Relaxed structures from a DFT study of SiFI adsorbed on Si-terminated tetragonal MoSi2(112)

They can include metastable forms and reference structures, such as a clean host or a free molecule. Learned potentials proposed many of the starting structures, and made any amorphous part.

A slab (FIMo24Si61), relaxed in rev-vdW-DF2 with the first 48 atoms held:
87
Lattice="12.8556 0 0 -3.222 9.6417 0 0 0 25" pbc="T T F"
Si 3.178 3.18 6
Si 9.606 3.18 6
Si -0.039 6.394 6
Si 6.389 6.394 6
Si 3.172 9.608 6
Si 9.6 9.608 6
Si 5.609 2.397 6.673
Si 12.036 2.397 6.673
Si 2.392 5.611 6.673
Si 8.82 5.611 6.673
Si -0.825 8.825 6.673
Si 5.603 8.825 6.673
Mo 1.581 1.583 7.321
Mo 8.009 1.583 7.321
Mo 4.793 4.797 7.321
Mo 11.22 4.797 7.321
Mo 1.576 8.011 7.321
Mo 8.004 8.011 7.321
Si 3.982 0.769 7.968
Si 10.41 0.769 7.968
Si 0.765 3.983 7.968
Si 7.193 3.983 7.968
Si 3.977 7.197 7.968
Si 10.404 7.197 7.968
Si 3.196 3.199 8.641
Si 9.624 3.199 8.641
Si -0.02 6.413 8.641
Si 6.407 6.413 8.641
Si 3.191 9.627 8.641
Si 9.619 9.627 8.641
Mo 5.597 2.385 9.289
Mo 12.024 2.385 9.289
Mo 2.38 5.599 9.289
Mo 8.808 5.599 9.289
Mo -0.836 8.813 9.289
Mo 5.591 8.813 9.289
Si 1.57 1.571 9.937
Si 7.997 1.571 9.937
Si 4.781 4.785 9.937
Si 11.209 4.785 9.937
Si 1.564 7.999 9.937
Si 7.992 7.999 9.937
Si 4 0.787 10.609
Si 10.428 0.787 10.609
Si 0.784 4.001 10.609
Si 7.212 4.001 10.609
Si 3.995 7.215 10.609
Si 10.423 7.215 10.609
Mo 3.187 3.193 11.263
Mo 9.61 3.192 11.26
Mo -0.016 6.402 11.278
Mo 6.392 6.406 11.266
Mo 3.186 9.612 11.258
Mo 9.626 9.632 11.309
Si 5.613 2.401 11.845
Si 12.049 2.391 11.857
Si 2.388 5.608 11.851
Si 8.817 5.61 11.853
Si -0.839 8.835 11.912
Si 5.601 8.824 11.852
Si 1.608 1.597 12.69
Si 7.999 1.577 12.722
Si 4.793 4.787 12.713
Si 11.188 4.796 12.706
Si 1.605 8.008 12.674
Si 7.977 7.996 12.719
Mo 4.042 0.8 13.145
Mo 10.429 7.217 13.146
Mo 10.441 0.813 13.161
Mo 0.803 4.019 13.175
Mo 7.226 4.026 13.179
Mo 4.008 7.236 13.177
Si 3.195 3.14 13.864
Si 9.553 3.221 13.857
Si -0.047 6.327 13.863
Si 6.373 6.42 13.87
Si 3.186 9.616 13.855
Si 9.506 9.572 13.888
Si 5.666 2.416 14.322
Si 11.883 2.654 14.322
Si 2.586 5.517 14.33
Si 8.776 5.795 14.339
Si 5.619 8.93 14.345
Si -0.448 8.611 14.416
Si 1.246 0.008 15.82
F 1.671 1.401 16.53
I 9.53 8.484 17.546

A slab (FIMo24Si61), relaxed in rev-vdW-DF2 with the first 48 atoms held:
87
Lattice="12.8556 0 0 -3.222 9.6417 0 0 0 25" pbc="T T F"
Si 3.178 3.18 6
Si 9.606 3.18 6
Si -0.039 6.394 6
Si 6.389 6.394 6
Si 3.172 9.608 6
Si 9.6 9.608 6
Si 5.609 2.397 6.673
Si 12.036 2.397 6.673
Si 2.392 5.611 6.673
Si 8.82 5.611 6.673
Si -0.825 8.825 6.673
Si 5.603 8.825 6.673
Mo 1.581 1.583 7.321
Mo 8.009 1.583 7.321
Mo 4.793 4.797 7.321
Mo 11.22 4.797 7.321
Mo 1.576 8.011 7.321
Mo 8.004 8.011 7.321
Si 3.982 0.769 7.968
Si 10.41 0.769 7.968
Si 0.765 3.983 7.968
Si 7.193 3.983 7.968
Si 3.977 7.197 7.968
Si 10.404 7.197 7.968
Si 3.196 3.199 8.641
Si 9.624 3.199 8.641
Si -0.02 6.413 8.641
Si 6.407 6.413 8.641
Si 3.191 9.627 8.641
Si 9.619 9.627 8.641
Mo 5.597 2.385 9.289
Mo 12.024 2.385 9.289
Mo 2.38 5.599 9.289
Mo 8.808 5.599 9.289
Mo -0.836 8.813 9.289
Mo 5.591 8.813 9.289
Si 1.57 1.571 9.937
Si 7.997 1.571 9.937
Si 4.781 4.785 9.937
Si 11.209 4.785 9.937
Si 1.564 7.999 9.937
Si 7.992 7.999 9.937
Si 4 0.787 10.609
Si 10.428 0.787 10.609
Si 0.784 4.001 10.609
Si 7.212 4.001 10.609
Si 3.995 7.215 10.609
Si 10.423 7.215 10.609
Mo 3.189 3.185 11.259
Mo 9.615 3.185 11.261
Mo -0.029 6.411 11.268
Mo 6.398 6.4 11.264
Mo 3.184 9.618 11.277
Mo 9.613 9.614 11.264
Si 8.817 5.613 11.848
Si 5.589 2.416 11.852
Si 12.041 2.401 11.851
Si 2.391 5.619 11.856
Si -0.816 8.829 11.911
Si 5.599 8.825 11.854
Si 1.593 1.556 12.735
Si 8.059 1.571 12.667
Si 4.812 4.779 12.729
Si 11.229 4.774 12.733
Si 1.567 8.005 12.735
Si 8.012 7.99 12.723
Mo 4.042 0.837 13.22
Mo 10.454 0.809 13.176
Mo 0.809 4.019 13.169
Mo 7.254 4.036 13.173
Mo 4.019 7.231 13.172
Mo 10.425 7.222 13.153
Si 3.217 3.155 13.837
Si 9.658 3.145 13.862
Si 0.022 6.338 13.85
Si 6.428 6.345 13.866
Si 3.201 9.508 13.893
Si 9.644 9.572 13.858
Si 6.05 2.188 14.277
Si -0.582 2.295 14.334
Si 2.665 5.473 14.347
Si 9.068 5.506 14.328
Si 5.887 8.682 14.325
Si -0.714 8.537 14.498
Si 3.611 0.512 15.675
F 2.696 1.497 16.584
I 2.132 9.361 17.283

A slab (FIMo24Si61), relaxed in rev-vdW-DF2 with the first 48 atoms held:
87
Lattice="12.8556 0 0 -3.222 9.6417 0 0 0 25" pbc="T T F"
Si 3.178 3.18 6
Si 9.606 3.18 6
Si -0.039 6.394 6
Si 6.389 6.394 6
Si 3.172 9.608 6
Si 9.6 9.608 6
Si 5.609 2.397 6.673
Si 12.036 2.397 6.673
Si 2.392 5.611 6.673
Si 8.82 5.611 6.673
Si -0.825 8.825 6.673
Si 5.603 8.825 6.673
Mo 1.581 1.583 7.321
Mo 8.009 1.583 7.321
Mo 4.793 4.797 7.321
Mo 11.22 4.797 7.321
Mo 1.576 8.011 7.321
Mo 8.004 8.011 7.321
Si 3.982 0.769 7.968
Si 10.41 0.769 7.968
Si 0.765 3.983 7.968
Si 7.193 3.983 7.968
Si 3.977 7.197 7.968
Si 10.404 7.197 7.968
Si 3.196 3.199 8.641
Si 9.624 3.199 8.641
Si -0.02 6.413 8.641
Si 6.407 6.413 8.641
Si 3.191 9.627 8.641
Si 9.619 9.627 8.641
Mo 5.597 2.385 9.289
Mo 12.024 2.385 9.289
Mo 2.38 5.599 9.289
Mo 8.808 5.599 9.289
Mo -0.836 8.813 9.289
Mo 5.591 8.813 9.289
Si 1.57 1.571 9.937
Si 7.997 1.571 9.937
Si 4.781 4.785 9.937
Si 11.209 4.785 9.937
Si 1.564 7.999 9.937
Si 7.992 7.999 9.937
Si 4 0.787 10.609
Si 10.428 0.787 10.609
Si 0.784 4.001 10.609
Si 7.212 4.001 10.609
Si 3.995 7.215 10.609
Si 10.423 7.215 10.609
Mo 3.191 3.186 11.264
Mo 9.616 3.191 11.278
Mo -0.03 6.399 11.261
Mo 6.401 6.398 11.26
Mo 3.181 9.625 11.264
Mo 9.609 9.615 11.265
Si 2.397 5.615 11.848
Si -0.828 8.827 11.847
Si 5.619 2.401 11.909
Si 12.033 2.398 11.853
Si 8.8 5.629 11.851
Si 5.602 8.833 11.855
Si 1.592 1.564 12.723
Si 7.998 1.575 12.741
Si -1.59 4.786 12.677
Si 4.806 4.773 12.74
Si 1.584 7.988 12.73
Si 8.021 7.992 12.728
Mo 4.002 0.793 13.152
Mo 10.451 0.801 13.174
Mo 0.812 4.024 13.176
Mo 7.255 4.049 13.229
Mo 4.019 7.235 13.163
Mo -2.392 7.252 13.173
Si 6.429 6.365 13.847
Si 3.23 9.552 13.847
Si 3.227 3.148 13.856
Si 9.65 3.092 13.874
Si 0.013 6.36 13.863
Si 9.637 9.56 13.866
Si -0.533 2.256 14.324
Si 9.239 5.423 14.28
Si 2.631 5.512 14.331
Si -0.577 8.721 14.327
Si 5.868 8.688 14.345
Si 5.71 2.114 14.493
Si 6.836 3.694 15.696
F 7.995 3.157 16.702
I 5.44 5.126 17.176

A slab (FIMo24Si61), relaxed in rev-vdW-DF2 with the first 48 atoms held:
87
Lattice="12.8556 0 0 -3.222 9.6417 0 0 0 25" pbc="T T F"
Si 3.178 3.18 6
Si 9.606 3.18 6
Si -0.039 6.394 6
Si 6.389 6.394 6
Si 3.172 9.608 6
Si 9.6 9.608 6
Si 5.609 2.397 6.673
Si 12.036 2.397 6.673
Si 2.392 5.611 6.673
Si 8.82 5.611 6.673
Si -0.825 8.825 6.673
Si 5.603 8.825 6.673
Mo 1.581 1.583 7.321
Mo 8.009 1.583 7.321
Mo 4.793 4.797 7.321
Mo 11.22 4.797 7.321
Mo 1.576 8.011 7.321
Mo 8.004 8.011 7.321
Si 3.982 0.769 7.968
Si 10.41 0.769 7.968
Si 0.765 3.983 7.968
Si 7.193 3.983 7.968
Si 3.977 7.197 7.968
Si 10.404 7.197 7.968
Si 3.196 3.199 8.641
Si 9.624 3.199 8.641
Si -0.02 6.413 8.641
Si 6.407 6.413 8.641
Si 3.191 9.627 8.641
Si 9.619 9.627 8.641
Mo 5.597 2.385 9.289
Mo 12.024 2.385 9.289
Mo 2.38 5.599 9.289
Mo 8.808 5.599 9.289
Mo -0.836 8.813 9.289
Mo 5.591 8.813 9.289
Si 1.57 1.571 9.937
Si 7.997 1.571 9.937
Si 4.781 4.785 9.937
Si 11.209 4.785 9.937
Si 1.564 7.999 9.937
Si 7.992 7.999 9.937
Si 4 0.787 10.609
Si 10.428 0.787 10.609
Si 0.784 4.001 10.609
Si 7.212 4.001 10.609
Si 3.995 7.215 10.609
Si 10.423 7.215 10.609
Mo 3.193 3.176 11.262
Mo 9.62 3.187 11.259
Mo -0.027 6.409 11.269
Mo 6.4 6.401 11.266
Mo 3.178 9.621 11.272
Mo 9.604 9.616 11.261
Si 12.034 2.405 11.85
Si 8.823 5.619 11.844
Si -0.846 8.847 11.822
Si 5.601 8.823 11.85
Si 5.605 2.392 11.943
Si 2.398 5.61 11.854
Si 8.046 1.595 12.643
Si 1.573 1.567 12.736
Si 4.818 4.773 12.724
Si 11.224 4.778 12.736
Si 1.605 7.991 12.709
Si 8.008 7.988 12.735
Mo 4.002 0.808 13.228
Mo 10.441 0.808 13.171
Mo 0.806 4.019 13.164
Mo 7.254 4.015 13.164
Mo -2.417 7.237 13.176
Mo 4.025 7.235 13.171
Si 3.201 3.16 13.831
Si 9.647 3.14 13.866
Si 0.026 6.318 13.869
Si 6.425 6.33 13.876
Si 3.207 9.563 13.855
Si 9.632 9.582 13.862
Si -0.547 8.615 14.245
Si -0.607 2.304 14.333
Si 2.658 5.489 14.345
Si 9.023 5.508 14.301
Si 5.864 8.686 14.32
Si 6.137 2.239 14.595
Si 4.398 1.159 15.706
F 3.34 1.908 16.687
I 1.959 8.895 17.155

A slab (FIMo24Si61), relaxed in rev-vdW-DF2 with the first 48 atoms held:
87
Lattice="12.8556 0 0 -3.222 9.6417 0 0 0 25" pbc="T T F"
Si 3.178 3.18 6
Si 9.606 3.18 6
Si -0.039 6.394 6
Si 6.389 6.394 6
Si 3.172 9.608 6
Si 9.6 9.608 6
Si 5.609 2.397 6.673
Si 12.036 2.397 6.673
Si 2.392 5.611 6.673
Si 8.82 5.611 6.673
Si -0.825 8.825 6.673
Si 5.603 8.825 6.673
Mo 1.581 1.583 7.321
Mo 8.009 1.583 7.321
Mo 4.793 4.797 7.321
Mo 11.22 4.797 7.321
Mo 1.576 8.011 7.321
Mo 8.004 8.011 7.321
Si 3.982 0.769 7.968
Si 10.41 0.769 7.968
Si 0.765 3.983 7.968
Si 7.193 3.983 7.968
Si 3.977 7.197 7.968
Si 10.404 7.197 7.968
Si 3.196 3.199 8.641
Si 9.624 3.199 8.641
Si -0.02 6.413 8.641
Si 6.407 6.413 8.641
Si 3.191 9.627 8.641
Si 9.619 9.627 8.641
Mo 5.597 2.385 9.289
Mo 12.024 2.385 9.289
Mo 2.38 5.599 9.289
Mo 8.808 5.599 9.289
Mo -0.836 8.813 9.289
Mo 5.591 8.813 9.289
Si 1.57 1.571 9.937
Si 7.997 1.571 9.937
Si 4.781 4.785 9.937
Si 11.209 4.785 9.937
Si 1.564 7.999 9.937
Si 7.992 7.999 9.937
Si 4 0.787 10.609
Si 10.428 0.787 10.609
Si 0.784 4.001 10.609
Si 7.212 4.001 10.609
Si 3.995 7.215 10.609
Si 10.423 7.215 10.609
Mo 3.18 3.195 11.266
Mo 9.622 3.192 11.274
Mo -0.023 6.397 11.252
Mo 6.414 6.396 11.317
Mo 3.177 9.624 11.251
Mo 9.606 9.616 11.269
Si 2.39 5.614 11.85
Si -0.823 8.838 11.838
Si 5.593 2.401 11.857
Si 12.031 2.393 11.851
Si 5.621 8.82 11.852
Si 8.811 5.607 11.985
Si -1.586 4.804 12.605
Si 1.585 1.566 12.726
Si 7.979 1.59 12.701
Si 4.781 4.801 12.73
Si 1.56 7.997 12.715
Si 8.041 8.015 12.738
Mo -2.362 7.237 13.149
Mo 4.012 0.808 13.158
Mo 10.446 0.818 13.176
Mo 0.801 4.024 13.18
Mo 7.193 3.969 13.21
Mo 3.984 7.253 13.157
Si 3.118 9.636 13.831
Si 9.583 3.142 13.872
Si 3.22 3.188 13.856
Si -0.007 6.376 13.854
Si 6.301 6.567 13.877
Si 9.638 9.55 13.878
Si -0.58 2.27 14.32
Si 2.484 5.632 14.342
Si -0.647 8.773 14.301
Si 5.444 9.119 14.331
Si 5.636 2.421 14.493
Si 9.468 5.449 14.585
Si 7.347 5.14 15.388
F 6.767 5.186 16.889
I 5.526 2.013 16.977
